Relaxed point defects in Cu2ZnSnSe2S2 (Fmm2)

Each is one defect in a periodic cell, named by the atoms that it adds and removes. Nearby atoms may have rearranged, and its site needn't be the most stable one. Unless it was free, the lattice is the bulk crystal's, which may come from another functional.

One interstitial P atom (Cu12PS12Se12Sn6Zn6, charge -3), loosely relaxed in r2SCAN:
49
Lattice="-3.897 7.8771 5.5755 -3.897 7.8771 -5.5755 -7.7941 -7.8771 0" pbc="T T T"
Cu -5.751 6.027 -5.511
S -9.614 0.092 -4.358
S -5.894 4.005 -4.397
S -9.771 4.008 -4.292
S -5.346 7.96 -4.302
Sn -7.786 7.815 -3.252
Zn -7.756 4.041 -3.023
Sn -7.658 0.045 -2.902
Zn -11.408 0.057 -2.897
Sn -11.738 3.94 -2.855
Sn -3.99 3.658 -2.656
Se -3.77 6.032 -1.493
Se -7.827 9.894 -1.539
Se -7.785 -2.025 -1.426
Se -7.772 2.129 -1.436
Se -7.764 5.885 -1.423
Se -11.625 1.916 -1.34
Se -11.77 5.969 -1.32
Se -3.963 0.94 -1.022
P -4.094 -1.257 -0.158
Cu -9.723 5.999 -0.075
Cu -5.747 6.06 -0.128
Cu -5.908 9.998 -0.087
Cu -1.94 1.918 0.049
Cu -9.751 9.946 -0.046
Cu -5.974 -5.789 0.106
Cu -9.745 -1.943 0.055
Cu -9.689 2.061 0.144
Cu -5.918 1.918 0.161
Cu -13.661 5.965 0.187
Cu -6.162 -1.814 0.32
S -5.318 4.019 0.815
S -5.882 8.009 1.02
S -10.063 4.087 1.13
S -9.654 7.936 1.117
S -9.731 -3.95 1.164
S -9.824 0.039 1.244
S -5.974 11.858 1.225
S -6.417 0.125 1.464
Sn -7.73 3.348 2.003
Zn -7.732 7.688 2.369
Zn -11.863 3.983 2.506
Zn -3.866 3.944 2.555
Sn -4.032 7.914 2.643
Zn -8.158 0.052 2.911
Se -7.164 5.571 3.47
Se -11.75 2.124 4.121
Se -3.762 5.868 4.158
Se -7.931 1.974 4.315

One interstitial P atom (Cu12PS12Se12Sn6Zn6, charge -1), loosely relaxed in r2SCAN:
49
Lattice="-3.897 7.8771 5.5755 -3.897 7.8771 -5.5755 -7.7941 -7.8771 0" pbc="T T T"
S -5.822 3.881 -4.424
S -10.054 1.6 -4.32
S -5.769 7.806 -4.33
P -9.954 -0.476 -4.152
Sn -11.468 3.549 -3.094
Zn -7.778 3.916 -3.108
Sn -7.844 -0.148 -2.911
Sn -3.88 3.888 -2.907
Sn -7.806 7.857 -2.948
Zn -4.006 7.649 -2.705
Se -11.662 5.74 -1.554
Se -7.797 2.026 -1.508
Se -7.788 5.785 -1.46
Se -7.708 -2.172 -1.375
Se -3.884 1.814 -1.428
Se -7.81 9.905 -1.426
Se -11.791 1.74 -1.244
Se -3.946 5.768 -1.189
Cu -5.737 -1.549 -0.161
Cu -13.626 5.886 -0.181
Cu -5.891 2.093 -0.066
Cu -9.785 5.853 -0.064
Cu -9.672 -2.095 0.041
Cu -9.736 1.898 -0.034
Cu -1.932 1.869 0.022
Cu -9.698 13.751 0.032
Cu -5.976 5.881 0.104
Cu -9.742 9.766 0.058
Cu -5.948 9.861 0.087
S -5.629 -3.453 1.029
S -9.655 -0.085 1.141
S -9.776 3.881 1.104
S -13.639 3.968 1.141
S -5.898 0.186 1.191
S -1.92 3.808 1.203
S -5.863 3.938 1.239
S -9.727 7.779 1.177
S -5.911 7.859 1.168
Zn -11.698 3.957 2.449
Zn -3.875 3.872 2.522
Zn -7.819 7.861 2.514
Zn -7.792 -0.198 2.557
Sn -11.67 -0.015 2.567
Sn -7.877 3.875 2.689
Se -11.735 2.089 3.992
Se -7.7 1.753 4.091
Se -3.907 5.792 4.059
Se -7.681 6.021 4.095
Cu -9.616 2.774 4.998

One interstitial P atom (Cu12PS12Se12Sn6Zn6, charge +1), loosely relaxed in r2SCAN:
49
Lattice="-3.897 7.8771 5.5755 -3.897 7.8771 -5.5755 -7.7941 -7.8771 0" pbc="T T T"
Cu -9.743 1.959 -5.558
S -4.92 7.862 -4.754
S -9.651 -0.014 -4.384
S -9.722 3.914 -4.398
S -5.956 3.99 -4.429
Sn -11.712 3.924 -2.953
Zn -7.836 3.925 -3.004
Sn -3.948 3.997 -3.002
Sn -7.712 -0.013 -2.901
Zn -11.385 -0.003 -2.8
Sn -8.154 7.838 -2.787
Se -3.955 1.938 -1.485
Se -7.807 -2.085 -1.432
Se -11.746 1.902 -1.39
Se -7.807 2.048 -1.419
Se -7.843 5.76 -1.37
Se -11.726 5.957 -1.421
Se -3.945 5.964 -1.388
Se -7.849 9.935 -1.383
Cu -1.942 1.916 -0.142
Cu -9.774 -2.037 -0.005
Cu -5.889 -1.981 0.045
Cu -9.781 1.93 -0.008
Cu -13.656 5.911 0.018
Cu -9.798 5.906 0.038
Cu -5.908 5.884 0.047
Cu -5.921 9.831 0.042
Cu -9.807 9.872 0.041
Cu -5.903 1.892 0.061
P -3.06 -0.025 0.6
S -9.827 -0.052 1.142
S -9.825 3.901 1.128
S -1.998 3.853 1.138
S -6.18 -0.049 1.209
S -5.824 3.889 1.151
S -9.681 7.88 1.169
S -5.944 7.853 1.168
S -5.848 11.819 1.151
Zn -3.917 3.833 2.505
Zn -11.719 3.975 2.501
Zn -8.025 -0.05 2.596
Sn -7.839 3.829 2.574
Zn -7.807 7.858 2.568
Sn -3.972 7.858 2.628
Se -7.82 1.833 4.148
Se -11.634 2.102 4.059
Se -3.845 5.726 4.052
Se -7.854 5.897 4.087
Cu -5.838 5.945 5.433

One interstitial P atom (Cu12PS12Se12Sn6Zn6, charge -2, atomic moments summing to 0.7 μB), loosely relaxed in r2SCAN:
49
Lattice="-3.897 7.8771 5.5755 -3.897 7.8771 -5.5755 -7.7941 -7.8771 0" pbc="T T T"
Cu -5.835 5.978 -5.543
S -9.533 3.769 -4.553
S -5.824 3.973 -4.45
S -5.764 7.887 -4.319
S -9.755 -0.022 -4.028
Zn -7.739 4.036 -3.137
Sn -11.59 3.887 -2.992
Sn -3.88 3.951 -2.932
Sn -7.775 7.922 -2.895
Zn -3.937 7.856 -2.84
Sn -7.98 -0.028 -2.292
Se -7.93 5.839 -1.458
Se -11.616 6.105 -1.463
Se -7.678 -2.426 -1.406
Se -3.858 1.914 -1.418
Se -7.632 2.37 -1.431
Se -7.941 9.96 -1.389
Se -11.785 1.861 -1.308
Se -3.978 5.934 -1.335
Cu -9.711 2.12 -0.146
Cu -9.719 -2.138 -0.038
Cu -5.759 -2.069 0.007
Cu -1.923 1.936 0.04
Cu -13.701 6.007 0.028
Cu -6.002 5.963 0.027
Cu -5.991 9.895 0.023
Cu -5.766 2.029 0.063
Cu -9.837 6.053 0.184
Cu -9.861 9.778 0.177
S -9.064 -0.006 0.344
S -5.735 -0.032 1.089
S -9.77 3.969 1.123
S -6.266 7.924 1.111
S -2.045 3.88 1.224
S -13.596 3.988 1.157
S -5.762 4.012 1.192
S -10.001 7.911 1.455
Sn -11.577 -0.104 2.058
Zn -7.784 0.035 2.229
Zn -11.652 3.756 2.497
Sn -7.776 4.031 2.601
Zn -3.894 3.966 2.636
Zn -7.991 7.934 2.563
Se -11.778 1.894 4.038
Se -7.681 1.877 4.008
P -9.561 -0.086 4.081
Se -3.952 5.862 4.13
Se -7.745 6.056 4.148
Cu -9.778 1.769 5.469

One interstitial P atom (Cu12PS12Se12Sn6Zn6, atomic moments summing to 0.7 μB), loosely relaxed in r2SCAN:
49
Lattice="-3.897 7.8771 5.5755 -3.897 7.8771 -5.5755 -7.7941 -7.8771 0" pbc="T T T"
Cu -9.748 1.959 -5.556
S -4.867 7.849 -4.707
S -9.638 -0.011 -4.375
S -9.739 3.917 -4.395
S -5.991 3.973 -4.443
Zn -7.846 3.947 -3.004
Sn -3.986 3.971 -3.008
Sn -7.704 -0.014 -2.906
Sn -11.722 3.918 -2.941
Zn -11.398 -0.016 -2.787
Sn -8.133 7.85 -2.822
Se -7.808 -2.097 -1.45
Se -3.923 1.942 -1.469
Se -11.748 1.898 -1.38
Se -7.798 2.052 -1.431
Se -7.842 5.777 -1.37
Se -3.943 5.945 -1.384
Se -11.727 5.968 -1.423
Se -7.856 9.942 -1.384
Cu -1.905 1.936 -0.097
Cu -9.77 -2.039 -0.008
Cu -5.901 -1.974 0.033
Cu -9.766 1.917 -0.023
Cu -5.886 1.883 0.038
Cu -13.663 5.922 0.011
Cu -9.797 5.909 0.034
Cu -5.927 9.833 0.048
Cu -9.814 9.855 0.032
Cu -5.902 5.879 0.055
P -3.04 -0.015 0.632
S -9.825 -0.052 1.131
S -9.839 3.894 1.097
S -5.835 3.878 1.147
S -1.992 3.862 1.141
S -5.866 11.829 1.145
S -6.196 -0.046 1.212
S -9.67 7.875 1.173
S -5.951 7.855 1.175
Zn -3.923 3.841 2.496
Zn -11.723 3.958 2.471
Zn -8.031 -0.034 2.597
Sn -7.864 3.865 2.565
Zn -7.812 7.857 2.604
Sn -3.971 7.855 2.624
Se -11.629 2.1 4.039
Se -3.846 5.731 4.036
Se -7.83 1.85 4.136
Se -7.841 5.894 4.101
Cu -5.822 5.908 5.476
